Relaxed structures from a DFT study of Si2Cl6 adsorbed on fluorinated α-Al2O3(0001), with 15.3 bridging F per nm²

They can include metastable forms and reference structures, such as a clean host or a free molecule. Learned potentials proposed many of the starting structures, and made any amorphous part.

A slab (42 Al, 6 Cl, 42 F, 42 O and 2 Si atoms), relaxed in r2SCAN+rVV10 with the first 28 atoms held:
134
Lattice="12.5758 0 0 -6.2879 10.891 0 0 0 27" pbc="T T F"
F 10.91 0.639 5
F 1.387 1.123 5.001
F 3.873 1.349 5.001
F 6.419 2.195 5.001
F 9.472 2.679 5
F -0.618 2.905 5
F 1.928 3.751 5
F 4.981 4.235 5
F 7.466 4.461 5
F -2.563 5.307 5
F 0.489 5.791 5
F 2.975 6.017 5
F 5.521 6.863 5
F -4.002 7.347 5
F -1.516 7.573 5
F 1.03 8.419 5.001
F 4.082 8.903 5
F 6.568 9.129 5
F -3.462 9.975 5
F -0.409 10.459 5
F 2.077 10.684 5
Al 5.391 1.038 5.824
Al 0.899 2.593 5.824
Al 8.984 4.149 5.824
Al 4.492 5.705 5.824
Al 0.001 7.261 5.824
Al -4.49 8.817 5.824
Al 3.594 10.373 5.824
Al 2.696 0.519 6.153
Al 10.78 2.075 6.153
Al 6.289 3.631 6.153
Al 1.797 5.186 6.153
Al -2.694 6.742 6.153
Al 5.391 8.298 6.153
Al 0.899 9.854 6.153
O 4.28 0.076 7.066
O 6.779 0.556 7.066
O 9.605 0.924 7.066
O -0.212 1.632 7.066
O 2.287 2.112 7.066
O 5.113 2.48 7.066
O 7.873 3.188 7.066
O 10.371 3.667 7.066
O 0.622 4.036 7.066
O 3.381 4.744 7.066
O 5.88 5.224 7.066
O 8.706 5.592 7.066
O -1.11 6.3 7.066
O 1.389 6.779 7.066
O 4.215 7.148 7.066
O 6.975 7.856 7.066
O -3.103 8.335 7.066
O -0.276 8.704 7.066
O 2.483 9.411 7.067
O 4.982 9.891 7.066
O -4.767 10.259 7.066
Al 0.001 0 7.881
Al 8.085 1.556 7.881
Al 3.594 3.112 7.881
Al -0.897 4.667 7.881
Al 7.187 6.224 7.883
Al 2.696 7.779 7.882
Al -1.795 9.335 7.882
Al 5.39 1.037 8.425
Al 0.9 2.594 8.425
Al 8.983 4.149 8.425
Al 4.492 5.705 8.426
Al 0.001 7.261 8.425
Al -4.491 8.817 8.425
Al 3.594 10.372 8.425
O 8.362 0.113 9.242
O 11.188 0.482 9.24
O 1.112 0.962 9.241
O 3.87 1.668 9.242
O 6.697 2.038 9.241
O 9.197 2.516 9.241
O -0.621 3.224 9.24
O 2.205 3.594 9.242
O 4.705 4.072 9.241
O 7.464 4.78 9.242
O -2.286 5.149 9.24
O 0.215 5.628 9.241
O 2.972 6.336 9.243
O 5.799 6.706 9.242
O 8.299 7.184 9.241
O -1.519 7.893 9.24
O 1.308 8.262 9.242
O 3.807 8.741 9.242
O 6.565 9.448 9.241
O -3.184 9.818 9.242
O -0.684 10.297 9.242
Al 2.696 0.52 10.161
Al 10.78 2.074 10.159
Al 6.288 3.629 10.161
Al 1.797 5.186 10.164
Al -2.694 6.742 10.156
Al 5.391 8.299 10.162
Al 0.9 9.855 10.161
Al 0 0.001 10.475
Al 8.085 1.557 10.477
Al 3.594 3.112 10.477
Al -0.898 4.668 10.477
Al 7.187 6.223 10.48
Al 2.696 7.779 10.478
Al -1.796 9.335 10.478
F 7.055 0.402 11.31
F 9.6 1.242 11.31
F -0.485 1.47 11.309
F 2.565 1.957 11.311
F 5.109 2.796 11.31
F 7.6 3.026 11.311
F -1.93 3.511 11.304
F 0.616 4.354 11.312
F 3.109 4.581 11.311
F 6.152 5.067 11.305
F 8.705 5.911 11.312
F -1.381 6.141 11.302
F 1.665 6.625 11.312
F 4.211 7.466 11.312
F 6.704 7.696 11.306
F -2.828 8.178 11.306
F -0.28 9.022 11.308
F 2.21 9.249 11.311
F 5.26 9.737 11.311
F -4.772 10.58 11.308
F -2.283 10.803 11.312
Cl -4.433 9.121 14.1
Cl -2.15 4.704 14.226
Cl -0.924 7.788 14.205
Cl 6.933 6.037 14.271
Si 8.197 7.376 15.141
Si -2.187 6.511 15.159
Cl 7.584 7.716 17.05
Cl -1.566 6.275 17.082

A slab (42 Al, 6 Cl, 42 F, 42 O and 2 Si atoms), relaxed in r2SCAN+rVV10 with the first 28 atoms held:
134
Lattice="12.5758 0 0 -6.2879 10.891 0 0 0 27" pbc="T T F"
F 10.91 0.639 5
F 1.387 1.123 5.001
F 3.873 1.349 5.001
F 6.419 2.195 5.001
F 9.472 2.679 5
F -0.618 2.905 5
F 1.928 3.751 5
F 4.981 4.235 5
F 7.466 4.461 5
F -2.563 5.307 5
F 0.489 5.791 5
F 2.975 6.017 5
F 5.521 6.863 5
F -4.002 7.347 5
F -1.516 7.573 5
F 1.03 8.419 5.001
F 4.082 8.903 5
F 6.568 9.129 5
F -3.462 9.975 5
F -0.409 10.459 5
F 2.077 10.684 5
Al 5.391 1.038 5.824
Al 0.899 2.593 5.824
Al 8.984 4.149 5.824
Al 4.492 5.705 5.824
Al 0.001 7.261 5.824
Al -4.49 8.817 5.824
Al 3.594 10.373 5.824
Al 2.696 0.519 6.153
Al 10.78 2.075 6.152
Al 6.289 3.631 6.153
Al 1.797 5.186 6.152
Al -2.694 6.742 6.152
Al 5.391 8.298 6.152
Al 0.899 9.854 6.153
O 4.28 0.076 7.066
O 6.778 0.556 7.066
O 9.605 0.924 7.066
O -0.212 1.632 7.066
O 2.287 2.112 7.066
O 5.114 2.48 7.066
O 7.873 3.188 7.066
O 10.371 3.667 7.066
O 0.622 4.036 7.066
O 3.381 4.744 7.065
O 5.88 5.224 7.066
O 8.706 5.591 7.066
O -1.11 6.3 7.066
O 1.389 6.78 7.066
O 4.215 7.147 7.066
O 6.975 7.856 7.065
O -3.102 8.335 7.066
O -0.276 8.703 7.066
O 2.483 9.412 7.066
O 4.982 9.892 7.066
O -4.767 10.259 7.066
Al 0.001 0 7.88
Al 8.085 1.556 7.881
Al 3.594 3.112 7.88
Al -0.898 4.668 7.881
Al 7.187 6.224 7.881
Al 2.696 7.78 7.881
Al -1.795 9.335 7.881
Al 5.391 1.037 8.425
Al 0.899 2.594 8.425
Al 8.984 4.149 8.426
Al 4.492 5.705 8.426
Al 0.001 7.261 8.426
Al -4.49 8.816 8.425
Al 3.594 10.373 8.425
O 8.361 0.113 9.242
O 11.188 0.483 9.242
O 1.113 0.961 9.241
O 3.87 1.668 9.241
O 6.697 2.038 9.242
O 9.197 2.517 9.243
O -0.621 3.224 9.242
O 2.206 3.594 9.241
O 4.705 4.072 9.241
O 7.463 4.779 9.241
O -2.284 5.15 9.24
O 0.215 5.629 9.242
O 2.972 6.336 9.242
O 5.8 6.706 9.24
O 8.298 7.185 9.242
O -1.519 7.892 9.242
O 1.307 8.261 9.242
O 3.807 8.741 9.24
O 6.566 9.448 9.24
O -3.183 9.817 9.242
O -0.685 10.296 9.242
Al 2.696 0.519 10.161
Al 10.78 2.075 10.164
Al 6.288 3.63 10.162
Al 1.797 5.187 10.163
Al -2.693 6.742 10.162
Al 5.392 8.299 10.158
Al 0.898 9.854 10.162
Al 0.001 0.001 10.475
Al 8.085 1.556 10.477
Al 3.594 3.111 10.475
Al -0.897 4.668 10.477
Al 7.187 6.221 10.478
Al 2.696 7.78 10.478
Al -1.797 9.334 10.478
F 7.056 0.401 11.311
F 9.599 1.242 11.313
F -0.485 1.468 11.312
F 2.565 1.956 11.31
F 5.108 2.798 11.311
F 7.599 3.025 11.312
F -1.926 3.513 11.311
F 0.618 4.354 11.311
F 3.108 4.578 11.31
F 6.153 5.067 11.307
F 8.706 5.902 11.302
F -1.382 6.136 11.31
F 1.668 6.624 11.312
F 4.214 7.466 11.305
F 6.699 7.689 11.311
F -2.826 8.179 11.311
F -0.281 9.022 11.311
F 2.21 9.251 11.307
F 5.261 9.735 11.307
F -4.771 10.579 11.307
F -2.283 10.803 11.312
Cl 3.766 5.929 14.161
Cl -5.107 9.234 14.165
Cl 3.715 9.245 14.231
Cl 7.496 5.921 14.3
Si 4.423 7.577 15.155
Si 6.778 7.612 15.177
Cl 3.723 7.526 17.064
Cl 7.445 7.696 17.096

A slab (42 Al, 6 Cl, 42 F, 42 O and 2 Si atoms), relaxed in r2SCAN+rVV10 with the first 28 atoms held:
134
Lattice="12.5758 0 0 -6.2879 10.891 0 0 0 27" pbc="T T F"
F 10.91 0.639 5
F 1.387 1.123 5.001
F 3.873 1.349 5.001
F 6.419 2.195 5.001
F 9.472 2.679 5
F -0.618 2.905 5
F 1.928 3.751 5
F 4.981 4.235 5
F 7.466 4.461 5
F -2.563 5.307 5
F 0.489 5.791 5
F 2.975 6.017 5
F 5.521 6.863 5
F -4.002 7.347 5
F -1.516 7.573 5
F 1.03 8.419 5.001
F 4.082 8.903 5
F 6.568 9.129 5
F -3.462 9.975 5
F -0.409 10.459 5
F 2.077 10.684 5
Al 5.391 1.038 5.824
Al 0.899 2.593 5.824
Al 8.984 4.149 5.824
Al 4.492 5.705 5.824
Al 0.001 7.261 5.824
Al -4.49 8.817 5.824
Al 3.594 10.373 5.824
Al 2.696 0.519 6.152
Al 10.78 2.075 6.152
Al 6.289 3.631 6.153
Al 1.797 5.186 6.151
Al -2.694 6.742 6.152
Al 5.391 8.298 6.152
Al 0.899 9.854 6.152
O 4.28 0.076 7.065
O 6.779 0.556 7.065
O 9.605 0.924 7.065
O -0.212 1.632 7.065
O 2.287 2.112 7.064
O 5.113 2.48 7.065
O 7.873 3.188 7.065
O 10.372 3.668 7.065
O 0.622 4.036 7.064
O 3.381 4.744 7.064
O 5.88 5.224 7.065
O 8.707 5.592 7.064
O -1.11 6.3 7.065
O 1.389 6.78 7.064
O 4.215 7.148 7.065
O 6.974 7.856 7.065
O -3.102 8.336 7.065
O -0.276 8.704 7.065
O 2.483 9.412 7.066
O 4.982 9.891 7.065
O -4.767 10.259 7.065
Al 0.001 0 7.879
Al 8.085 1.556 7.88
Al 3.594 3.112 7.878
Al -0.897 4.668 7.878
Al 7.187 6.224 7.879
Al 2.696 7.779 7.879
Al -1.796 9.336 7.88
Al 5.39 1.038 8.424
Al 0.899 2.593 8.424
Al 8.984 4.149 8.424
Al 4.492 5.706 8.424
Al 0 7.262 8.424
Al -4.491 8.817 8.424
Al 3.593 10.372 8.424
O 8.362 0.113 9.242
O 11.188 0.482 9.24
O 1.113 0.961 9.24
O 3.87 1.669 9.239
O 6.697 2.038 9.239
O 9.197 2.517 9.239
O -0.621 3.224 9.239
O 2.205 3.594 9.238
O 4.706 4.074 9.238
O 7.463 4.781 9.237
O -2.285 5.15 9.239
O 0.215 5.629 9.239
O 2.971 6.337 9.239
O 5.799 6.706 9.241
O 8.299 7.185 9.239
O -1.519 7.892 9.24
O 1.307 8.262 9.241
O 3.807 8.741 9.24
O 6.565 9.448 9.24
O -3.184 9.818 9.241
O -0.684 10.297 9.241
Al 2.696 0.519 10.162
Al 10.781 2.074 10.159
Al 6.289 3.631 10.157
Al 1.797 5.187 10.159
Al -2.693 6.742 10.161
Al 5.39 8.298 10.16
Al 0.898 9.854 10.163
Al 0.001 -0.001 10.473
Al 8.085 1.556 10.475
Al 3.593 3.112 10.472
Al -0.896 4.668 10.473
Al 7.189 6.226 10.474
Al 2.695 7.78 10.474
Al -1.796 9.335 10.475
F 7.056 0.403 11.311
F 9.6 1.245 11.31
F -0.485 1.467 11.308
F 2.566 1.958 11.309
F 5.109 2.799 11.302
F 7.599 3.026 11.304
F -1.922 3.511 11.306
F 0.619 4.355 11.307
F 3.107 4.583 11.302
F 6.165 5.067 11.311
F 8.705 5.906 11.302
F -1.382 6.136 11.309
F 1.668 6.624 11.309
F 4.21 7.465 11.31
F 6.702 7.696 11.305
F -2.826 8.18 11.309
F -0.282 9.023 11.311
F 2.209 9.248 11.309
F 5.26 9.736 11.309
F -4.772 10.577 11.309
F -2.281 10.804 11.31
Cl 9.192 3.959 14.072
Cl 4.456 5.166 14.148
Cl 7.75 6.932 14.347
Cl 5.899 2.185 14.41
Si 5.78 4.051 15.213
Si 7.899 5.077 15.173
Cl 5.131 3.91 17.135
Cl 8.615 5.248 17.069

A slab (42 Al, 6 Cl, 42 F, 42 O and 2 Si atoms), relaxed in r2SCAN+rVV10 with the first 28 atoms held:
134
Lattice="12.5758 0 0 -6.2879 10.891 0 0 0 27" pbc="T T F"
F 10.91 0.639 5
F 1.387 1.123 5.001
F 3.873 1.349 5.001
F 6.419 2.195 5.001
F 9.472 2.679 5
F -0.618 2.905 5
F 1.928 3.751 5
F 4.981 4.235 5
F 7.466 4.461 5
F -2.563 5.307 5
F 0.489 5.791 5
F 2.975 6.017 5
F 5.521 6.863 5
F -4.002 7.347 5
F -1.516 7.573 5
F 1.03 8.419 5.001
F 4.082 8.903 5
F 6.568 9.129 5
F -3.462 9.975 5
F -0.409 10.459 5
F 2.077 10.684 5
Al 5.391 1.038 5.824
Al 0.899 2.593 5.824
Al 8.984 4.149 5.824
Al 4.492 5.705 5.824
Al 0.001 7.261 5.824
Al -4.49 8.817 5.824
Al 3.594 10.373 5.824
Al 2.696 0.519 6.153
Al 10.78 2.075 6.153
Al 6.289 3.631 6.153
Al 1.797 5.186 6.152
Al -2.694 6.742 6.152
Al 5.391 8.298 6.152
Al 0.899 9.854 6.153
O 4.28 0.076 7.066
O 6.779 0.556 7.066
O 9.605 0.924 7.066
O -0.212 1.632 7.066
O 2.287 2.112 7.066
O 5.113 2.48 7.066
O 7.873 3.188 7.066
O 10.371 3.668 7.065
O 0.622 4.036 7.065
O 3.382 4.744 7.065
O 5.88 5.224 7.065
O 8.706 5.592 7.065
O -1.11 6.3 7.065
O 1.389 6.78 7.065
O 4.215 7.148 7.065
O 6.975 7.856 7.065
O -3.102 8.336 7.065
O -0.276 8.704 7.066
O 2.483 9.412 7.066
O 4.982 9.892 7.065
O -4.767 10.259 7.066
Al 0.001 0 7.881
Al 8.085 1.556 7.882
Al 3.594 3.112 7.881
Al -0.898 4.668 7.88
Al 7.187 6.224 7.881
Al 2.696 7.78 7.88
Al -1.795 9.335 7.881
Al 5.391 1.037 8.425
Al 0.899 2.593 8.425
Al 8.983 4.149 8.425
Al 4.493 5.705 8.425
Al 0.001 7.261 8.425
Al -4.49 8.817 8.424
Al 3.594 10.373 8.425
O 8.362 0.113 9.242
O 11.189 0.483 9.242
O 1.112 0.961 9.241
O 3.87 1.668 9.242
O 6.697 2.038 9.242
O 9.197 2.517 9.242
O -0.621 3.224 9.241
O 2.206 3.594 9.239
O 4.706 4.072 9.24
O 7.463 4.78 9.242
O -2.286 5.15 9.241
O 0.214 5.629 9.239
O 2.972 6.337 9.238
O 5.8 6.706 9.24
O 8.299 7.185 9.241
O -1.519 7.893 9.241
O 1.308 8.262 9.241
O 3.807 8.741 9.24
O 6.566 9.448 9.241
O -3.184 9.818 9.242
O -0.684 10.296 9.242
Al 2.696 0.518 10.161
Al 10.78 2.075 10.163
Al 6.288 3.631 10.163
Al 1.798 5.186 10.157
Al -2.695 6.743 10.161
Al 5.392 8.299 10.159
Al 0.9 9.854 10.163
Al 0.001 0.001 10.476
Al 8.085 1.556 10.477
Al 3.594 3.112 10.477
Al -0.897 4.668 10.476
Al 7.187 6.223 10.476
Al 2.697 7.779 10.475
Al -1.796 9.336 10.476
F 7.057 0.4 11.311
F 9.6 1.243 11.311
F -0.484 1.47 11.311
F 2.562 1.957 11.308
F 5.108 2.8 11.312
F 7.599 3.025 11.311
F -1.925 3.514 11.31
F 0.618 4.356 11.307
F 3.11 4.584 11.301
F 6.157 5.07 11.311
F 8.702 5.91 11.31
F -1.383 6.138 11.307
F 1.669 6.622 11.306
F 4.213 7.467 11.305
F 6.701 7.692 11.31
F -2.824 8.18 11.311
F -0.282 9.021 11.311
F 2.209 9.246 11.312
F 5.26 9.736 11.309
F -4.772 10.578 11.31
F -2.282 10.804 11.31
Cl 0.044 7.133 14.067
Cl 1.936 3.43 14.248
Cl 4.049 5.998 14.153
Si 2.662 5.027 15.28
Si 0.921 6.49 15.785
Cl 1.669 8.084 16.802
Cl -0.454 5.527 16.934
Cl 3.52 4.384 17.009

The free adsorbate (6 Cl and 2 Si atoms), relaxed in r2SCAN+rVV10:
8
pbc="F F F"
Si -1.083 0.426 -0.008
Cl 1.354 -1.545 1.687
Si 1.082 -0.427 0.01
Cl 1.36 -1.586 -1.638
Cl 2.409 1.114 -0.006
Cl -1.341 1.642 1.602
Cl -1.368 1.486 -1.72
Cl -2.414 -1.109 0.073
